Relaxed point defects in Al17O21N3 (P1)

Each is one defect in a periodic cell, named by the atoms that it adds and removes. Nearby atoms may have rearranged, and its site needn't be the most stable one. Unless it was free, the lattice is the bulk crystal's, which may come from another functional.

Zn in place of one Al atom (Al84N15O105Zn, charge -1), relaxed in r2SCAN:
205
Lattice="-8.4942 3.866 8.3703 -8.4179 4.0578 -8.374 -11.3685 -7.9222 -0.0033" pbc="T T T"
O -11.241 2.219 -8.207
Al -16.95 -2.973 -6.978
Al -12.628 1.977 -7.008
Al -9.864 1.981 -7.005
O -18.493 -3.966 -6.938
Al -14.046 -0.84 -6.865
O -15.482 0.163 -6.871
O -9.697 3.973 -6.93
O -12.617 0.162 -6.798
O -14.044 2.179 -5.783
O -11.242 2.012 -5.651
Al -16.85 0.018 -5.617
Al -11.199 0.021 -5.584
O -8.383 2.111 -5.645
O -19.719 -1.996 -5.475
O -14.039 -2.002 -5.471
O -17.001 -1.928 -5.521
Al -8.437 3.984 -5.488
O -18.414 -3.851 -4.189
O -12.742 -3.85 -4.185
O -12.497 -0.108 -4.18
O -18.317 -0.043 -4.163
Al -19.799 1.006 -4.151
O -12.691 4.085 -4.193
Al -16.893 -4.869 -4.124
N -15.412 -3.832 -4.14
Al -24.001 -1.939 -4.144
Al -21.178 -1.936 -4.134
Al -18.351 -1.938 -4.144
Al -15.527 -1.947 -4.126
Al -12.667 -1.937 -4.139
Al -9.851 -1.943 -4.127
N -15.712 -0.111 -4.142
N -9.922 -0.054 -4.13
N -21.284 -0.041 -4.14
Zn -14.167 0.988 -4.147
Al -8.462 1.009 -4.147
Al -16.813 3.035 -4.122
Al -11.191 3.044 -4.122
N -15.353 4.104 -4.139
N -9.712 4.096 -4.139
O -19.737 -2.001 -2.8
O -14.06 -2.004 -2.797
O -8.397 -2.009 -2.795
O -22.625 -1.904 -2.844
O -17.001 -1.943 -2.832
O -11.286 -1.939 -2.826
Al -22.582 0.075 -2.764
Al -16.935 0.072 -2.764
Al -11.266 0.072 -2.775
Al -5.607 0.08 -2.766
O -14.012 5.93 -2.799
O -14.144 -5.836 -2.656
Al -19.852 -3.907 -2.663
Al -14.187 -3.9 -2.655
O -11.229 1.981 -2.652
O -5.577 1.983 -2.659
O -19.754 2.081 -2.654
O -8.435 2.088 -2.656
O -16.901 1.982 -2.647
Al -14.143 4.016 -2.631
O -14.103 2.164 -2.529
O -12.737 -4.05 -1.495
O -18.405 -4.05 -1.497
O -18.356 3.879 -1.495
O -12.672 3.909 -1.471
O -15.551 -4.013 -1.408
O -9.891 -4.025 -1.4
Al -16.993 -3.021 -1.394
Al -11.323 -3.019 -1.388
N -23.864 0.108 -1.377
N -18.214 0.107 -1.375
N -12.55 0.117 -1.379
N -6.899 0.12 -1.39
O -15.519 3.943 -1.378
O -9.836 3.914 -1.405
Al -16.954 4.924 -1.392
Al -11.262 4.924 -1.394
Al -12.775 -5.906 -1.291
Al -15.531 -5.839 -1.276
Al -25.366 -0.894 -1.337
Al -19.711 -0.896 -1.338
Al -14.053 -0.878 -1.349
Al -8.396 -0.89 -1.336
O -21.251 0.093 -1.321
O -15.596 0.095 -1.312
O -9.936 0.097 -1.316
O -4.283 0.108 -1.329
Al -18.371 2.015 -1.296
Al -12.736 2.029 -1.279
Al -7.071 2.019 -1.291
Al -21.133 2.08 -1.266
Al -15.465 2.1 -1.254
Al -9.829 2.082 -1.278
O -14.168 -6.023 -0.048
O -11.295 -5.959 0.014
Al -22.621 0.004 -0.001
Al -16.962 -0.002 -0.008
Al -11.313 -0.001 -0.007
Al -5.66 0.004 -0.007
Al -0.008 -0.004 0.001
O -25.43 1.878 -0.047
O -19.77 1.882 -0.048
O -14.117 1.892 0.004
O -8.469 1.898 -0.047
O -22.55 1.968 0.018
O -16.898 1.964 0.018
O -11.239 1.968 0.016
O -5.585 1.978 0.002
O -22.593 -1.956 0.114
O -16.943 -1.972 0.113
O -11.282 -1.968 0.117
O -5.631 -1.95 0.066
O -16.901 5.967 0.117
O -19.785 -1.842 0.165
O -14.127 -1.838 0.159
O -8.468 -1.838 0.166
O -14.076 6.089 0.171
Al -21.159 -2.081 1.368
Al -18.399 -2.075 1.359
Al -15.499 -2.088 1.36
Al -12.743 -2.075 1.355
Al -9.838 -2.085 1.37
Al -7.069 -2.068 1.362
O -23.897 -0.092 1.44
O -21.316 -0.097 1.437
O -18.235 -0.101 1.438
O -15.662 -0.107 1.444
O -12.581 -0.099 1.447
O -10.011 -0.093 1.439
O -4.344 -0.055 1.413
O -6.943 -0.05 1.42
Al -19.77 0.898 1.392
Al -14.121 0.891 1.418
Al -8.476 0.917 1.394
Al -2.811 0.918 1.397
Al -15.455 5.838 1.367
Al -12.687 5.853 1.36
Al -16.942 -4.912 1.481
Al -11.287 -4.912 1.488
O -18.369 -3.892 1.515
O -12.713 -3.893 1.517
Al -16.889 3.013 1.49
Al -11.231 3.015 1.484
O -18.316 4.031 1.521
O -12.655 4.037 1.52
O -15.519 -3.896 1.579
O -9.866 -3.897 1.579
O -15.466 4.03 1.588
O -9.809 4.032 1.584
O -14.135 -2.05 2.721
O -19.79 -2.047 2.723
O -16.93 -1.958 2.724
O -11.281 -1.952 2.725
O -8.482 -2.047 2.719
O -22.587 -1.945 2.724
O -14.08 5.878 2.722
Al -19.743 -4.023 2.762
Al -14.089 -4.024 2.764
Al -14.029 3.897 2.764
O -14.206 -5.948 2.864
Al -22.628 -0.066 2.881
Al -16.969 -0.08 2.88
Al -11.312 -0.077 2.883
Al -5.668 -0.071 2.87
O -19.771 1.935 2.856
O -16.872 1.863 2.899
O -11.229 1.874 2.899
O -5.575 1.882 2.903
O -14.142 1.964 2.874
O -8.498 1.975 2.865
N -18.516 -4.1 4.234
O -15.516 -4.086 4.206
Al -17.029 -3.053 4.223
N -18.236 0.029 4.234
O -15.576 0.016 4.183
N -12.593 0.037 4.228
O -9.922 0.018 4.185
Al -15.517 1.929 4.232
Al -12.696 1.93 4.24
Al -9.868 1.927 4.23
Al -7.042 1.928 4.245
O -15.441 3.838 4.202
N -12.793 3.825 4.232
O -9.8 3.838 4.207
Al -11.312 4.877 4.223
Al -19.721 -1.006 4.252
Al -14.067 -1.013 4.253
O -14.145 1.954 5.526
O -8.504 1.961 5.533
Al -19.82 -3.981 5.609
O -11.251 1.868 5.572
O -19.783 -2.08 5.716
O -14.128 -2.084 5.718
O -16.983 -1.984 5.721
Al -17.025 -0.048 5.719
Al -11.373 -0.044 5.712
O -15.577 -0.19 6.871
O -12.737 -0.153 6.956
Al -14.17 0.852 6.966
Al -11.244 2.976 7.039
N -9.741 3.976 6.994
O -18.491 -3.966 7.052
Al -18.369 -1.985 7.1
Al -15.611 -2.045 7.089

Cd in place of one Al atom (Al33CdN6O42, charge -1), loosely relaxed in r2SCAN:
82
Lattice="2.8381 -3.8657 -8.3717 5.5998 -7.9232 0.0009 -5.7124 -7.9225 -0.0019" pbc="T T T"
O 2.803 -17.727 -8.362
Al 2.783 -11.786 -8.37
O 5.621 -9.882 -8.33
O 2.843 -9.818 -8.333
O 2.851 -5.798 -8.331
O 2.815 -13.742 -8.243
O -0.028 -13.625 -8.214
O 5.616 -13.616 -8.217
Al -1.419 -13.863 -7.045
Al 1.344 -13.862 -7.005
Al 4.254 -13.866 -6.998
O -1.556 -11.833 -6.996
O 7.153 -11.836 -6.966
Al -0.027 -10.882 -7.005
Al 1.419 -5.921 -7.039
Al 2.802 -16.701 -6.877
O 1.511 -11.878 -6.93
O 4.078 -11.891 -6.923
Al 5.622 -10.903 -6.948
Al 2.864 -8.76 -6.855
O 1.431 -7.75 -6.861
O 1.382 -15.678 -6.85
O 4.223 -15.68 -6.8
O 4.29 -7.753 -6.781
O 2.877 -5.681 -5.894
O -0.042 -13.832 -5.657
O 0.016 -5.912 -5.656
Al 0.02 -15.838 -5.592
O 2.818 -13.735 -5.644
Al 0.039 -7.922 -5.625
Al 2.776 -11.862 -5.486
O -2.796 -9.922 -5.475
O -0.098 -9.867 -5.536
O 2.874 -9.927 -5.465
O 5.646 -9.872 -5.499
Al 2.833 -3.917 -5.522
O -1.495 -11.782 -4.194
O 4.176 -11.788 -4.183
O 4.502 -8.099 -4.189
O -1.418 -7.974 -4.16
N 1.286 -15.905 -4.134
Al 2.723 -14.834 -4.147
Al 0.01 -12.803 -4.127
N 1.5 -11.768 -4.139
Al -4.253 -9.875 -4.127
Al -1.436 -9.876 -4.139
Al 1.366 -9.899 -4.124
Al 4.26 -9.891 -4.137
N 1.108 -8.102 -4.142
Cd 2.762 -6.885 -4.138
Al 0.106 -4.895 -4.115
N 1.58 -3.849 -4.129
Al -0.048 -15.777 -2.777
O -2.816 -9.928 -2.789
O -0.097 -9.884 -2.816
O 2.852 -9.925 -2.798
O 5.63 -9.871 -2.83
Al -0.05 -7.863 -2.753
O -0.031 -13.858 -2.658
O 2.769 -13.758 -2.655
Al 2.723 -11.829 -2.657
O 0.016 -5.944 -2.639
Al 2.766 -3.881 -2.586
O 2.805 -5.686 -2.406
O -1.444 -4.049 -1.494
O -1.47 -11.923 -1.425
O 1.373 -11.932 -1.403
Al -0.059 -10.93 -1.368
Al 2.858 -8.79 -1.351
N -1.309 -7.812 -1.364
N 4.354 -7.783 -1.398
Al -0.046 -3.004 -1.399
Al 1.375 -13.761 -1.284
Al -2.806 -8.814 -1.343
O -4.335 -7.813 -1.334
O 1.312 -7.819 -1.307
Al -1.459 -5.903 -1.292
O 1.384 -3.968 -1.34
Al -1.535 -13.792 -1.23
Al 1.438 -5.799 -1.202
O -2.856 -6.016 -0.059
Al 5.592 -7.913 -0.02

Cd in place of one Al atom (Al33CdN6O42, charge +1, atomic moments summing to 1.5 μB), loosely relaxed in r2SCAN:
82
Lattice="2.8381 -3.8657 -8.3717 5.5998 -7.9232 0.0009 -5.7124 -7.9225 -0.0019" pbc="T T T"
Al -2.842 -11.789 -8.352
Al 2.782 -11.778 -8.357
O 2.825 -13.721 -8.256
O 2.868 -9.812 -8.337
O 2.85 -5.798 -8.312
O -0.037 -13.615 -8.211
O 5.616 -13.649 -8.196
Al -1.413 -13.873 -7.033
Al 1.345 -13.861 -7.019
Al 4.244 -13.866 -6.994
O -1.551 -11.833 -6.98
O 7.163 -11.839 -6.964
Al -0.017 -10.89 -7
Al 1.419 -5.92 -7.016
Al 2.781 -16.703 -6.894
O 1.368 -15.677 -6.875
O 1.521 -11.875 -6.926
O 4.097 -11.881 -6.922
Al 5.638 -10.904 -6.929
Al 2.88 -8.778 -6.853
O 4.203 -15.687 -6.822
O 1.45 -7.76 -6.763
O 4.291 -7.763 -6.762
O 2.872 -5.684 -5.868
O -0.045 -13.841 -5.652
O 2.833 -13.738 -5.656
Al -0.025 -7.938 -5.656
Al 0.029 -15.827 -5.598
O 0.021 -5.931 -5.636
Al 2.793 -11.877 -5.492
Al -2.862 -11.828 -5.516
O -2.785 -9.916 -5.481
O -0.082 -9.867 -5.532
O 5.642 -9.851 -5.489
O 2.877 -9.922 -5.449
N 1.32 -15.888 -4.162
Al 2.756 -14.812 -4.156
O -1.486 -11.77 -4.181
O 4.181 -11.774 -4.171
Al 1.4 -9.957 -4.179
Al -1.426 -9.868 -4.15
N 1.142 -8.119 -4.18
O -1.362 -7.955 -4.168
Al 0.016 -12.806 -4.137
N 1.516 -11.796 -4.142
Al -4.233 -9.857 -4.141
Al 4.271 -9.884 -4.121
O 4.498 -8.077 -4.13
Cd 2.804 -6.842 -4.122
Al 0.098 -4.878 -4.116
N 1.572 -3.828 -4.127
O -0.026 -9.794 -2.864
Al 0.048 -15.744 -2.819
O -2.796 -9.903 -2.803
O 2.85 -9.923 -2.803
O 5.631 -9.814 -2.789
Al 2.743 -11.838 -2.66
Al -0.08 -7.811 -2.719
O 0.043 -5.944 -2.65
O -0.05 -13.869 -2.649
O 2.774 -13.76 -2.645
Al -2.936 -11.773 -2.595
O 2.828 -5.669 -2.413
O -1.444 -11.864 -1.457
O -1.427 -4.044 -1.483
O 1.377 -11.918 -1.417
Al -0.026 -10.878 -1.39
Al -0.027 -3.002 -1.383
Al -1.485 -13.697 -1.267
Al 1.392 -13.737 -1.269
Al 2.778 -8.867 -1.331
Al -2.81 -8.81 -1.337
O -4.369 -7.812 -1.335
N -1.319 -7.795 -1.349
O 1.302 -7.821 -1.336
N 4.281 -7.802 -1.329
Al -1.463 -5.888 -1.268
O 1.408 -3.964 -1.338
Al 1.455 -5.793 -1.213
O -0.051 -13.875 -0.014
O 2.856 -6.084 -0.006
O -2.859 -6.007 -0.043

Cd in place of one Al atom (Al33CdN6O42, atomic moments summing to 0.8 μB), loosely relaxed in r2SCAN:
82
Lattice="2.8381 -3.8657 -8.3717 5.5998 -7.9232 0.0009 -5.7124 -7.9225 -0.0019" pbc="T T T"
O 2.787 -17.732 -8.37
Al 2.776 -11.788 -8.361
O 2.807 -13.737 -8.255
O 5.62 -9.88 -8.332
O 2.838 -9.821 -8.338
O 2.839 -5.805 -8.319
O -0.041 -13.626 -8.216
O 5.614 -13.632 -8.212
Al 1.332 -13.87 -7.013
Al 4.241 -13.868 -7.009
O -1.569 -11.843 -6.989
O 7.146 -11.844 -6.963
Al -0.037 -10.897 -7.01
Al 1.412 -5.917 -7.032
Al 4.286 -5.947 -7.043
Al 2.777 -16.707 -6.891
O 1.365 -15.682 -6.858
O 1.506 -11.885 -6.926
O 4.078 -11.893 -6.925
Al 5.62 -10.901 -6.949
Al 2.872 -8.777 -6.863
O 4.199 -15.686 -6.823
O 1.441 -7.758 -6.802
O 4.281 -7.759 -6.781
O 2.861 -5.698 -5.871
O -0.055 -13.842 -5.658
O 2.82 -13.75 -5.654
Al -0.012 -7.933 -5.675
Al 0.011 -15.841 -5.6
O 0.012 -5.935 -5.647
Al 2.778 -11.886 -5.493
O -2.794 -9.917 -5.476
O -0.086 -9.864 -5.537
O 2.859 -9.929 -5.46
O 5.638 -9.872 -5.497
Al 2.83 -3.915 -5.524
O -1.488 -11.775 -4.198
O 4.169 -11.79 -4.183
Al 1.386 -9.958 -4.158
N 1.107 -8.12 -4.175
O 4.47 -8.102 -4.189
O -1.368 -7.964 -4.166
N 1.281 -15.904 -4.135
Al 2.725 -14.833 -4.149
Al 0.007 -12.818 -4.131
N 1.504 -11.796 -4.145
Al -4.256 -9.873 -4.13
Al -1.435 -9.877 -4.149
Al 4.262 -9.902 -4.136
Cd 2.805 -6.852 -4.119
Al 0.096 -4.884 -4.118
N 1.58 -3.849 -4.13
O -0.051 -9.825 -2.851
Al -0.052 -15.781 -2.772
O -2.802 -9.92 -2.798
O 2.836 -9.926 -2.814
O 5.626 -9.871 -2.833
O -0.043 -13.865 -2.662
O 2.77 -13.767 -2.652
Al 2.725 -11.842 -2.657
Al -0.068 -7.828 -2.708
O 0.024 -5.95 -2.648
Al 2.761 -3.873 -2.585
O 2.79 -5.691 -2.412
O -1.463 -11.91 -1.452
O -1.444 -4.048 -1.489
O 1.368 -11.931 -1.416
Al -0.05 -10.914 -1.384
N -1.321 -7.806 -1.352
N 4.34 -7.791 -1.401
Al -0.048 -3 -1.397
Al 1.365 -13.762 -1.284
Al -2.819 -8.814 -1.341
Al 2.852 -8.808 -1.345
O -4.345 -7.816 -1.332
O 1.303 -7.822 -1.324
Al -1.476 -5.896 -1.277
O 1.384 -3.962 -1.34
Al -1.536 -13.793 -1.234
Al 1.438 -5.786 -1.189
Al 5.583 -7.917 -0.022
O -2.869 -6.01 -0.049

Ni in place of one Al atom (Al33N6NiO42, charge -1, atomic moments summing to 1.9 μB), loosely relaxed in r2SCAN:
82
Lattice="2.8381 -3.8657 -8.3717 5.5998 -7.9232 0.0009 -5.7124 -7.9225 -0.0019" pbc="T T T"
O 2.803 -17.735 -8.358
Al 2.781 -11.783 -8.369
O 5.629 -9.891 -8.351
O 2.846 -9.816 -8.336
O 2.855 -5.809 -8.305
O 2.81 -13.748 -8.249
O -0.036 -13.623 -8.207
O 5.62 -13.616 -8.211
Al 1.342 -13.865 -7.007
Al 4.252 -13.871 -7.002
O -1.565 -11.857 -6.962
Al -0.03 -10.883 -6.988
Al 4.286 -5.953 -7.019
Al 1.421 -5.935 -7.019
Al 2.804 -16.699 -6.879
O 1.508 -11.879 -6.929
O 4.079 -11.89 -6.922
O 7.16 -11.858 -6.943
Al 5.625 -10.899 -6.95
Al 2.861 -8.755 -6.85
O 1.42 -7.76 -6.875
O 1.379 -15.68 -6.846
O 4.228 -15.682 -6.79
O 4.298 -7.764 -6.804
O 2.868 -5.768 -5.796
O -0.043 -13.835 -5.655
O 0.011 -5.913 -5.654
Al -0.003 -15.825 -5.593
O 2.815 -13.738 -5.643
Al 0.064 -7.903 -5.61
Al 2.775 -11.865 -5.484
O -2.793 -9.918 -5.471
O 2.867 -9.928 -5.467
O 5.625 -9.852 -5.497
O -0.076 -9.845 -5.521
Al 2.831 -3.952 -5.499
O -1.493 -11.777 -4.19
O 4.171 -11.781 -4.183
O -1.382 -7.961 -4.162
O 4.393 -8.029 -4.196
N 1.26 -15.898 -4.134
Al 2.724 -14.84 -4.146
Al 0.014 -12.804 -4.125
N 1.496 -11.755 -4.139
Al -4.256 -9.869 -4.129
Al -1.432 -9.867 -4.139
Al 1.389 -9.865 -4.131
Al 4.238 -9.864 -4.141
N 1.232 -8.019 -4.149
Ni 2.781 -6.893 -4.142
Al 0.099 -4.895 -4.115
N 1.567 -3.84 -4.132
Al -0.079 -15.767 -2.783
O -2.812 -9.921 -2.795
O -0.07 -9.853 -2.831
O 2.848 -9.924 -2.797
O 5.61 -9.851 -2.838
Al -0.005 -7.845 -2.762
O -0.034 -13.861 -2.656
O 2.765 -13.761 -2.654
Al 2.721 -11.829 -2.659
O 0.012 -5.94 -2.637
Al 2.766 -3.903 -2.616
O 2.798 -5.746 -2.479
O -1.475 -11.938 -1.459
O -1.443 -4.046 -1.494
O 1.366 -11.935 -1.405
Al -0.064 -10.928 -1.385
N -1.298 -7.813 -1.376
N 4.357 -7.796 -1.385
O 1.392 -3.977 -1.366
Al -0.041 -3.001 -1.4
Al 1.373 -13.767 -1.28
Al -2.802 -8.812 -1.338
Al 2.856 -8.793 -1.349
O -4.339 -7.818 -1.329
O 1.312 -7.82 -1.303
Al -1.459 -5.904 -1.289
Al 4.172 -5.888 -1.258
Al 1.443 -5.81 -1.224
O -2.861 -6.029 -0.052
Al 5.595 -7.918 -0.011

Ni in place of one Al atom (Al33N6NiO42, charge +1, atomic moments summing to 3.5 μB), loosely relaxed in r2SCAN:
82
Lattice="2.8381 -3.8657 -8.3717 5.5998 -7.9232 0.0009 -5.7124 -7.9225 -0.0019" pbc="T T T"
Al 2.769 -11.783 -8.36
O 2.868 -9.823 -8.351
O 2.806 -13.739 -8.257
Al -2.837 -11.794 -8.337
O 2.859 -5.815 -8.276
O -0.05 -13.627 -8.204
O 5.613 -13.643 -8.191
Al 1.34 -13.863 -7.016
Al 4.235 -13.873 -6.998
Al -0.018 -10.877 -6.968
Al 4.295 -5.961 -6.999
Al 1.414 -5.941 -7.004
Al 2.79 -16.702 -6.896
O 1.368 -15.684 -6.873
O -1.557 -11.859 -6.936
O 1.509 -11.876 -6.921
O 4.086 -11.881 -6.926
O 7.166 -11.865 -6.94
Al 5.629 -10.899 -6.947
Al 2.862 -8.779 -6.87
O 4.213 -15.689 -6.803
O 1.432 -7.764 -6.834
O 4.287 -7.774 -6.777
O 2.867 -5.765 -5.733
Al 0.012 -15.815 -5.612
O -0.046 -13.845 -5.648
O 2.822 -13.739 -5.649
Al 0.027 -7.894 -5.64
O 0.012 -5.927 -5.642
Al 2.778 -11.869 -5.486
O -2.786 -9.913 -5.478
O 2.859 -9.914 -5.452
O -0.041 -9.813 -5.498
O 5.61 -9.824 -5.498
Al 2.84 -3.932 -5.489
N 1.275 -15.885 -4.159
Al 2.744 -14.824 -4.154
O -1.493 -11.761 -4.183
O 4.168 -11.765 -4.175
O -1.338 -7.946 -4.171
Ni 2.741 -6.922 -4.158
Al 0.011 -12.803 -4.131
N 1.498 -11.771 -4.138
Al -1.43 -9.857 -4.143
Al 1.396 -9.905 -4.142
Al 4.233 -9.861 -4.13
Al -4.249 -9.848 -4.141
N 1.277 -7.987 -4.127
O 4.365 -7.989 -4.118
Al 0.079 -4.884 -4.116
N 1.541 -3.814 -4.136
Al 0.004 -15.737 -2.811
O -2.812 -9.91 -2.806
O 2.835 -9.926 -2.799
O -0.042 -9.812 -2.848
O 5.592 -9.794 -2.795
Al 2.727 -11.841 -2.657
Al -0.053 -7.841 -2.732
O 0.024 -5.953 -2.652
O -0.051 -13.872 -2.647
O 2.762 -13.766 -2.645
O 2.825 -5.788 -2.579
Al 2.774 -3.892 -2.648
O -1.478 -11.919 -1.493
O -1.43 -4.047 -1.492
O 1.358 -11.929 -1.41
Al -0.062 -10.907 -1.394
N -1.32 -7.808 -1.362
O 1.417 -4.008 -1.391
Al -0.019 -3.015 -1.384
Al 1.385 -13.75 -1.262
Al -1.494 -13.746 -1.325
Al 2.772 -8.871 -1.328
Al -2.813 -8.819 -1.331
O -4.377 -7.826 -1.331
O 1.294 -7.834 -1.325
N 4.291 -7.83 -1.318
Al -1.466 -5.9 -1.274
Al 1.441 -5.842 -1.277
O 2.853 -6.111 -0.067
O -0.06 -13.891 -0.01
O -2.868 -6.028 -0.035

Ni in place of one Al atom (Al33N6NiO42, charge -3), loosely relaxed in r2SCAN:
82
Lattice="2.8381 -3.8657 -8.3717 5.5998 -7.9232 0.0009 -5.7124 -7.9225 -0.0019" pbc="T T T"
O 5.658 -9.887 -8.351
O 2.858 -5.787 -8.358
O 2.813 -13.764 -8.267
O 5.624 -13.608 -8.272
O -0.031 -13.638 -8.233
Al 4.255 -13.857 -7.052
Al 4.289 -5.958 -7.055
Al 1.413 -5.924 -7.075
Al 1.354 -13.861 -7.022
O 1.517 -11.897 -6.955
O -1.549 -11.845 -7.01
O 7.153 -11.841 -6.978
Al 0 -10.892 -7.03
Al 5.601 -10.898 -6.965
Al 2.791 -16.713 -6.914
O 1.375 -15.687 -6.869
O 4.209 -15.691 -6.866
O 4.083 -11.905 -6.944
O 1.443 -7.71 -6.85
O 4.265 -7.726 -6.711
O 2.872 -5.74 -5.902
O -0.017 -13.821 -5.681
O 2.82 -13.751 -5.674
Al 2.801 -8.027 -5.658
Al 0.03 -7.936 -5.712
O -0.021 -5.918 -5.73
Al -0.002 -15.849 -5.612
O -0.107 -9.889 -5.57
Al 2.812 -11.851 -5.513
O -2.788 -9.917 -5.505
O 5.67 -9.881 -5.513
Al 2.84 -3.979 -5.52
O 2.895 -9.937 -5.377
N 1.214 -8.157 -4.303
N 1.267 -15.899 -4.153
Al 2.738 -14.841 -4.168
Al 0 -12.832 -4.152
O -1.476 -11.777 -4.22
N 1.511 -11.821 -4.165
O 4.222 -11.846 -4.199
Al -4.25 -9.871 -4.157
Al -1.42 -9.877 -4.18
O 4.409 -8.139 -4.243
O -1.379 -7.975 -4.222
N 1.595 -3.812 -4.151
Al 1.398 -9.964 -4.148
Al 4.285 -9.961 -4.133
Al 0.255 -5.03 -4.148
Ni 2.284 -6.809 -3.74
O -0.054 -9.892 -2.876
Al -0.114 -15.783 -2.827
O 2.86 -9.989 -2.794
O -2.799 -9.926 -2.829
O 5.63 -9.879 -2.831
Al 0.043 -7.848 -2.808
O -0.035 -13.873 -2.68
O 2.758 -13.786 -2.674
Al 2.752 -11.877 -2.683
O -0.064 -5.958 -2.656
Al 2.773 -3.883 -2.622
O 2.822 -5.657 -2.418
O -1.446 -11.91 -1.457
O -1.457 -4.064 -1.497
O 1.372 -11.958 -1.437
Al -0.033 -10.918 -1.403
Al -2.806 -8.829 -1.371
Al 2.86 -8.775 -1.432
N -1.307 -7.872 -1.438
O -4.338 -7.831 -1.362
N 4.367 -7.79 -1.407
O 1.406 -3.943 -1.368
Al -0.058 -3.038 -1.385
Al -1.529 -13.805 -1.275
Al 1.386 -13.792 -1.322
O 1.299 -7.911 -1.33
Al -1.408 -5.929 -1.272
Al 1.431 -5.763 -1.156
O 0.01 -6.061 -0.106
O -2.863 -6.049 -0.092
O -0.03 -13.872 -0.021
Al -0.06 -7.88 -0.041
Al 5.599 -7.927 -0.038

Ni in place of one Al atom (Al33N6NiO42, charge -2, atomic moments summing to 1 μB), relaxed in r2SCAN:
82
Lattice="2.8381 -3.8657 -8.3717 5.5998 -7.9232 0.0009 -5.7124 -7.9225 -0.0019" pbc="T T T"
O 2.782 -17.766 -8.352
O 2.824 -13.742 -8.28
O 2.868 -5.841 -8.255
O -0.04 -13.637 -8.23
O 5.62 -13.615 -8.16
Al -1.403 -13.882 -7.01
Al 4.238 -13.872 -6.987
Al 1.351 -13.844 -7.021
O 7.187 -11.909 -6.951
Al -0.02 -10.883 -6.958
Al 5.664 -10.886 -7.022
Al 1.412 -5.94 -6.999
Al 2.782 -16.704 -6.882
O 1.395 -15.637 -6.89
O -1.561 -11.892 -6.942
O 1.504 -11.896 -6.95
O 4.099 -11.867 -6.935
Al 2.852 -8.784 -6.888
O 1.428 -7.752 -6.862
O 4.22 -15.688 -6.786
O 4.28 -7.768 -6.817
O -0.036 -13.816 -5.683
O 2.814 -13.735 -5.668
O 5.9 -9.774 -5.719
O 2.866 -5.811 -5.663
Al -0.001 -15.852 -5.619
O 2.726 -9.944 -5.565
Al 0.064 -7.904 -5.604
O 0.017 -5.929 -5.643
Al 2.797 -11.827 -5.466
O -2.746 -9.929 -5.483
O -0.071 -9.815 -5.509
Al 2.831 -3.932 -5.5
Al 2.719 -14.823 -4.155
O 4.114 -11.933 -4.153
O -1.493 -11.788 -4.198
Al 6.982 -9.871 -4.168
O -1.361 -7.938 -4.169
O 4.348 -7.769 -4.202
Al 2.791 -6.911 -4.157
N 1.55 -3.84 -4.154
N 1.252 -15.88 -4.147
Al 0.023 -12.821 -4.127
N 1.481 -11.766 -4.143
Al -1.432 -9.862 -4.15
Al 1.465 -9.855 -4.097
Ni 4.221 -9.848 -4.13
N 1.298 -7.958 -4.133
Al 0.064 -4.88 -4.119
O -0.1 -9.828 -2.852
O -2.796 -9.929 -2.813
Al -0.014 -7.86 -2.764
Al 5.609 -7.89 -2.798
Al 2.728 -11.806 -2.658
O 5.742 -9.8 -2.74
O 0.025 -5.954 -2.65
O 2.816 -5.831 -2.666
Al 2.775 -3.897 -2.67
O -0.037 -13.878 -2.646
O 2.758 -13.783 -2.635
O 2.532 -9.978 -2.568
O -1.476 -11.969 -1.516
O -1.423 -4.049 -1.479
O 1.342 -11.997 -1.382
Al -0.046 -10.938 -1.421
Al -2.808 -8.822 -1.359
N -1.305 -7.814 -1.381
N 4.34 -7.832 -1.384
O 1.422 -4.027 -1.412
Al -0.008 -3.011 -1.403
Al 1.375 -13.796 -1.275
Al 2.824 -8.823 -1.305
O -4.334 -7.818 -1.309
O 1.299 -7.802 -1.306
Al -1.47 -5.907 -1.293
Al 4.199 -5.917 -1.319
Al 1.43 -5.848 -1.291
O 2.796 -6.043 -0.095
Al -0.062 -7.916 0
O -2.857 -6.042 -0.031
O 0.01 -5.952 -0.003
Al 0 -0.019 -0.022
